Relaxed structures: Fm-3m TiC(100) on P4/mmm MnGa(001)

4 cells of TiC(100) on 5 of MnGa(001), with [01-1] along [120]; the film is strained by +1.1% and +1.1% in the plane and −0.3% along its normal. The learned potential PET-MAD placed the film on the substrate, for up to three pairs of terminations. DFT then relaxed up to 6 Å on each side of the interface, with the rest of the substrate held and the rest of the film rigid, and the same atoms of each slab alone.

The interface (24 C, 20 Ga, 20 Mn and 24 Ti atoms), relaxed in r2SCAN+rVV10:
88
Lattice="2.7659 5.5319 0 -5.5319 2.7659 0 0 0 40.32" pbc="T T F"
Ga -1.383 1.383 7.386
Ga -4.149 4.149 7.386
Ga -1.383 4.149 7.386
Ga 1.383 4.149 7.386
Ga -1.383 6.915 7.386
Mn 0 0 9.207
Mn -2.766 2.766 9.207
Mn 0 2.766 9.207
Mn -2.766 5.532 9.207
Mn 0 5.532 9.207
Ga -1.383 1.383 11.028
Ga -4.149 4.149 11.028
Ga -1.383 4.149 11.028
Ga 1.383 4.149 11.028
Ga -1.383 6.915 11.028
Mn 0 0 12.849
Mn -2.766 2.766 12.849
Mn 0 2.766 12.849
Mn -2.766 5.532 12.849
Mn 0 5.532 12.849
Ga -1.383 1.383 14.67
Ga -4.149 4.149 14.67
Ga -1.383 4.149 14.67
Ga 1.383 4.149 14.67
Ga -1.383 6.915 14.67
Mn -2.77 2.773 16.477
Mn 0 2.766 16.483
Mn -2.762 5.525 16.478
Mn 0.007 5.536 16.478
Mn 2.758 5.528 16.477
Ga -1.367 1.425 18.307
Ga -1.342 4.133 18.307
Ga 1.367 4.107 18.307
Ga -4.191 4.165 18.307
Ga -1.383 6.915 18.255
Mn -2.993 2.876 20.096
Mn -2.539 5.423 20.095
Mn 0.11 5.759 20.096
Mn -2.876 8.072 20.096
Mn 0 2.766 20.161
C -1.383 6.915 21.597
C -2.766 4.149 21.962
C 1.383 5.532 21.962
C 0 2.766 22.193
Ti -2.014 2.026 22.273
Ti -4.792 3.517 22.273
Ti -0.739 4.78 22.273
Ti -3.517 6.271 22.273
C -2.083 2.058 24.315
C -4.824 3.448 24.315
C -0.707 4.849 24.314
C -3.448 6.239 24.314
Ti 0.001 2.765 24.369
Ti -2.765 4.149 24.364
Ti 1.384 5.531 24.364
Ti -1.382 6.914 24.413
Ti -2.068 2.076 26.497
C 0.001 2.766 26.474
Ti -4.842 3.463 26.497
C -2.765 4.149 26.463
Ti -0.688 4.834 26.497
C 1.384 5.532 26.463
Ti -3.463 6.22 26.497
C -1.382 6.915 26.459
C -2.073 2.073 28.635
Ti 0 2.767 28.628
C -4.839 3.456 28.635
Ti -2.765 4.15 28.628
C -0.69 4.839 28.635
Ti 1.383 5.533 28.628
C -3.456 6.222 28.635
Ti -1.383 6.915 28.628
Ti -2.074 2.075 30.764
C -0.001 2.765 30.778
Ti -4.84 3.458 30.764
C -2.767 4.148 30.778
Ti -0.691 4.841 30.764
C 1.382 5.531 30.778
Ti -3.457 6.224 30.764
C -1.384 6.914 30.778
Ti 0 2.766 32.842
Ti -2.766 4.149 32.842
Ti 1.383 5.532 32.842
Ti -1.383 6.915 32.842
C -2.074 2.075 32.938
C -4.84 3.458 32.938
C -0.691 4.84 32.938
C -3.457 6.223 32.938

The strained slab of Fm-3m TiC(100) alone (24 C and 24 Ti atoms), relaxed in r2SCAN+rVV10:
48
Lattice="2.7659 5.5319 0 -5.5319 2.7659 0 0 0 24" pbc="T T F"
C 0.001 2.762 6.606
C -2.765 4.145 6.606
C 1.384 5.528 6.606
C -1.382 6.911 6.606
Ti -2.073 2.071 6.703
Ti -4.839 3.454 6.703
Ti -0.69 4.837 6.703
Ti -3.456 6.22 6.703
C -2.073 2.071 8.764
Ti 0.001 2.762 8.791
C -4.839 3.454 8.764
Ti -2.765 4.145 8.791
C -0.69 4.837 8.764
Ti 1.384 5.528 8.791
C -3.456 6.22 8.764
Ti -1.382 6.911 8.791
Ti -2.073 2.07 10.928
C 0.001 2.761 10.914
Ti -4.839 3.453 10.928
C -2.764 4.144 10.914
Ti -0.69 4.836 10.928
C 1.384 5.527 10.914
Ti -3.456 6.219 10.928
C -1.382 6.91 10.914
C -2.072 2.069 13.081
Ti 0.001 2.762 13.074
C -4.838 3.451 13.081
Ti -2.764 4.145 13.074
C -0.689 4.835 13.081
Ti 1.384 5.528 13.074
C -3.455 6.218 13.081
Ti -1.381 6.911 13.074
Ti -2.073 2.071 15.21
C 0 2.761 15.224
Ti -4.839 3.454 15.21
C -2.766 4.144 15.224
Ti -0.69 4.837 15.21
C 1.383 5.527 15.224
Ti -3.456 6.22 15.21
C -1.383 6.91 15.224
Ti 0.001 2.762 17.288
Ti -2.765 4.145 17.288
Ti 1.384 5.528 17.288
Ti -1.382 6.911 17.288
C -2.073 2.07 17.384
C -4.839 3.453 17.384
C -0.69 4.836 17.384
C -3.456 6.219 17.384
